Relaxed surfaces of Sc2GaS4 (R-3m)

Miller indices refer to the conventional cell with roughly a = 7.3 Å, c = 22.2 Å. A slab's termination, or an adsorbate's site, needn't be the most stable one. Unless it was free, the lattice is the bulk crystal's, which may come from another functional.

A (01-15) slab (6 Ga, 24 S and 12 Sc atoms), relaxed in r2SCAN with the first 14 atoms held:
42
Lattice="7.3409 0 0 3.6704 12.9312 0 0 0 25.485" pbc="T T F"
S 3.67 8.395 11.094
S 7.341 8.498 11.229
Sc 5.506 10.143 11.733
Sc 9.176 10.143 11.733
S 3.67 11.788 12.236
S 7.341 11.891 12.371
Ga 7.341 4.368 12.719
S 1.841 5.799 12.911
S 5.5 5.799 12.911
Sc 3.67 7.538 13.555
Sc 7.341 7.538 13.555
S 5.5 9.278 14.199
S 9.182 9.278 14.199
Ga 7.341 10.709 14.391
S 3.67 2.82 6.676
S 3.67 0.774 7.262
S 7.341 0.677 7.394
Sc 1.676 2.24 8.105
Sc 5.665 2.24 8.105
S 7.341 4.059 8.587
Ga 3.67 9.169 8.635
S 5.544 11.097 9.298
S 9.138 11.097 9.298
Sc 3.67 12.635 9.959
Sc 7.341 12.657 9.965
S 1.84 1.615 10.478
S 5.501 1.615 10.478
Ga 7.341 3.086 10.682
S 7.341 3.127 14.65
S 3.67 3.219 14.786
Sc 1.859 4.939 15.408
Sc 5.482 4.939 15.408
S 7.341 6.542 15.889
S 3.67 6.622 15.95
Ga 7.341 12.419 16.105
Sc 7.341 2.262 16.94
S 1.912 0.481 17.032
S 5.429 0.481 17.032
Sc 3.67 2.398 17.039
S 1.787 3.883 17.778
S 5.554 3.883 17.778
Ga 3.67 5.762 18.481

A (0001) slab (4 Ga, 16 S and 8 Sc atoms), relaxed in r2SCAN:
28
Lattice="7.3409 0 0 -3.6704 6.3574 0 0 0 27.3177" pbc="T T F"
Ga 0 0 7.092
S 1.827 1.055 8.48
S 5.514 1.055 8.48
S 3.67 4.247 8.48
S 0 4.238 8.58
Sc 3.67 2.119 9.882
Sc 0 2.103 9.95
Sc -1.849 5.306 9.95
Sc 1.849 5.306 9.95
S 0 0 11.364
S -1.833 3.18 11.475
S 1.833 3.18 11.475
S 0 6.355 11.475
Ga 0 4.238 12.447
Ga 0 4.238 14.87
S 0 2.122 15.843
S -1.833 5.297 15.843
S 1.833 5.297 15.843
S 3.67 2.119 15.954
Sc 0 0 17.436
Sc 3.67 0.016 17.367
Sc 1.849 3.17 17.367
Sc 5.491 3.17 17.367
S 0 4.238 18.738
S 1.843 1.064 18.838
S 5.498 1.064 18.838
S 3.67 4.229 18.838
Ga 3.67 2.119 20.226

A (0001) slab (4 Ga, 16 S and 8 Sc atoms), relaxed in r2SCAN:
28
Lattice="7.3409 0 0 -3.6704 6.3574 0 0 0 27.3177" pbc="T T F"
Ga 0 0 7.345
S 1.824 1.053 8.468
S 5.517 1.053 8.468
S 3.67 4.252 8.468
S 0 4.238 8.632
Sc 3.67 2.119 9.93
Sc 0 2.113 9.989
Sc -1.84 5.301 9.989
Sc 1.84 5.301 9.989
S 0 0 11.362
S 3.67 0.013 11.494
S 1.846 3.172 11.494
S 5.495 3.172 11.494
Ga 0 4.238 12.453
Ga 0 4.238 14.865
S 0 2.107 15.824
S -1.846 5.304 15.824
S 1.846 5.304 15.824
S 3.67 2.119 15.956
Sc 3.67 0.006 17.329
Sc 1.84 3.176 17.329
Sc 5.5 3.176 17.329
Sc 0 0 17.387
S 0 4.238 18.685
S 1.847 1.066 18.849
S 5.494 1.066 18.849
S 3.67 4.225 18.849
Ga 3.67 2.119 19.972

A (01-15) slab (6 Ga, 24 S and 12 Sc atoms), relaxed in r2SCAN with the first 17 atoms held:
42
Lattice="7.3409 0 0 3.6704 12.9312 0 0 0 25.6413" pbc="T T F"
S 5.5 11.975 10.903
S 9.182 11.975 10.903
Ga 3.67 0.475 11.094
S 7.341 5.882 11.442
S 3.67 5.985 11.577
Sc 5.506 7.63 12.081
Sc 9.176 7.63 12.081
S 7.341 9.275 12.584
S 3.67 9.378 12.719
Ga 3.67 1.855 13.067
S 1.83 3.286 13.259
S 5.511 3.286 13.259
Sc 3.67 5.026 13.903
Sc 7.341 5.026 13.903
S 5.511 6.765 14.547
S 9.17 6.765 14.547
Ga 3.67 8.197 14.739
S 7.341 11.36 7.85
S 3.67 11.314 7.962
S 7.341 1.852 8.208
Ga 7.341 4.083 8.536
Sc 5.546 12.881 8.556
Sc 9.136 12.881 8.556
S 3.67 1.66 9.128
Ga 7.341 6.949 9.445
S 5.563 8.448 9.523
S 9.119 8.448 9.523
Sc 3.67 10.25 10.188
Sc 7.341 10.19 10.273
S 3.67 0.691 15.008
S 7.341 0.753 15.19
Sc 1.799 2.462 15.862
Sc 5.542 2.462 15.862
S 3.67 4.11 16.234
S 7.341 4.208 16.182
Ga 3.67 9.888 16.478
Sc 7.341 12.668 17.298
S 5.424 10.857 17.367
S 9.258 10.857 17.367
Sc 3.67 12.817 17.465
S 1.939 1.306 18.109
S 5.402 1.306 18.109

A (02-27) slab (10 Ga, 40 S and 20 Sc atoms), relaxed in r2SCAN:
70
Lattice="7.3409 0 0 3.6704 20.9722 0 0 0 24.5522" pbc="T T F"
S 7.341 10.331 6.392
Ga 7.341 16.596 7.148
S 3.67 7.831 7.388
S 7.341 7.784 7.511
S 5.448 18.579 7.513
S 9.234 18.579 7.513
S 1.908 1.078 7.614
S 5.433 1.078 7.614
Sc 1.921 9.511 7.705
Sc 5.42 9.511 7.705
S 3.67 11.368 7.918
Sc 7.341 20.157 7.953
Sc 3.67 20.321 8.08
Ga 3.67 2.184 8.367
S 1.845 5.596 9.681
S 5.496 5.596 9.681
Ga 3.67 4.141 9.771
S 7.341 16.229 9.783
S 3.67 16.309 9.82
Sc 7.341 7.478 9.949
Sc 3.67 7.403 10.004
Sc 5.522 17.98 10.032
Sc 9.16 17.98 10.032
Ga 3.67 10.816 10.115
S 1.842 9.286 10.224
S 5.499 9.286 10.224
S 7.341 19.782 10.322
S 3.67 19.877 10.494
Ga 3.67 12.454 11.891
S 5.499 13.88 11.924
S 9.183 13.88 11.924
S 3.67 3.41 11.996
S 7.341 3.5 12.114
Sc 1.835 5.234 12.276
Sc 5.506 5.234 12.276
Sc 3.67 15.72 12.276
Sc 7.341 15.72 12.276
S 3.67 6.968 12.438
S 7.341 7.057 12.556
S 5.499 17.56 12.628
S 9.183 17.56 12.628
Ga 3.67 18.986 12.661
S 3.67 11.563 14.058
S 7.341 11.658 14.23
S 1.828 1.181 14.328
S 5.513 1.181 14.328
Ga 3.67 20.624 14.437
Sc 7.341 3.064 14.548
Sc 5.522 13.46 14.52
Sc 9.16 13.46 14.52
Sc 3.67 2.99 14.604
S 3.67 15.131 14.733
Ga 7.341 6.326 14.781
S 7.341 15.211 14.77
S 1.825 4.872 14.872
S 5.516 4.872 14.872
Ga 7.341 8.284 16.186
Sc 3.67 11.119 16.472
Sc 7.341 11.283 16.599
S 3.67 20.072 16.634
Sc 1.749 0.957 16.847
Sc 5.592 0.957 16.847
S 1.762 9.39 16.938
S 5.578 9.39 16.938
S 3.67 2.683 17.041
S 5.448 12.861 17.04
S 9.234 12.861 17.04
S 7.341 2.637 17.164
Ga 7.341 14.844 17.404
S 3.67 0.137 18.161

A (01-18) slab (10 Ga, 40 S and 20 Sc atoms), relaxed in r2SCAN with the first 30 atoms held:
70
Lattice="7.3409 0 0 0 18.5028 0 0 0 28.7753" pbc="T T F"
S 3.67 7.51 11.785
S 0 7.584 11.937
Sc 0 3.084 12.241
Sc 3.67 3.084 12.241
S 0 17.087 12.544
S 3.67 17.161 12.697
S 1.841 4.663 13.215
S 5.5 4.663 13.215
Ga 3.67 12.818 13.344
Sc 1.835 0.172 13.514
Sc 5.506 0.172 13.514
Ga 0 6.028 13.685
S 1.83 14.183 13.813
S 5.511 14.183 13.813
S 0 1.686 14.332
S 3.67 1.759 14.484
Sc 0 15.762 14.788
Sc 3.67 15.762 14.788
S 3.67 11.262 15.091
S 0 11.336 15.243
S 1.83 17.341 15.762
S 5.511 17.341 15.762
Ga 0 6.993 15.89
Sc 1.835 12.85 16.061
Sc 5.506 12.85 16.061
Ga 3.67 0.203 16.231
S 1.841 8.358 16.36
S 5.5 8.358 16.36
S 3.67 14.363 16.878
S 0 14.437 17.031
S 3.67 10.485 7.57
S 0 10.229 7.671
S 0 13.545 8.232
Sc 1.772 11.934 8.439
Sc 5.568 11.934 8.439
S 1.822 7.412 8.657
S 5.519 7.412 8.657
Ga 3.67 6.267 8.765
S 3.67 13.488 9.381
Sc 0 9.148 9.742
Sc 3.67 9.1 9.686
S 3.67 4.397 9.888
S 0 4.531 10.128
Ga 0 18.455 10.28
S 1.844 10.616 10.712
S 5.497 10.616 10.712
Sc 1.779 6.008 11.018
Sc 5.562 6.008 11.018
Ga 3.67 12.076 11.066
S 1.873 1.591 11.359
S 5.468 1.591 11.359
Sc 3.67 9.827 17.297
Sc 0 9.885 17.321
S 0 5.423 17.593
S 3.67 5.474 17.727
Ga 3.67 1.534 18.256
S 1.836 11.53 18.409
S 5.505 11.53 18.409
Ga 0 12.742 18.461
Sc 1.853 7.009 18.673
Sc 5.488 7.009 18.673
S 1.918 2.354 19.393
S 5.423 2.354 19.393
S 0 8.515 19.433
S 3.67 8.598 19.486
Sc 0 4.076 19.641
Sc 3.67 4.214 19.773
S 1.79 5.544 20.792
S 5.551 5.544 20.792
Ga 3.67 7.207 21.844
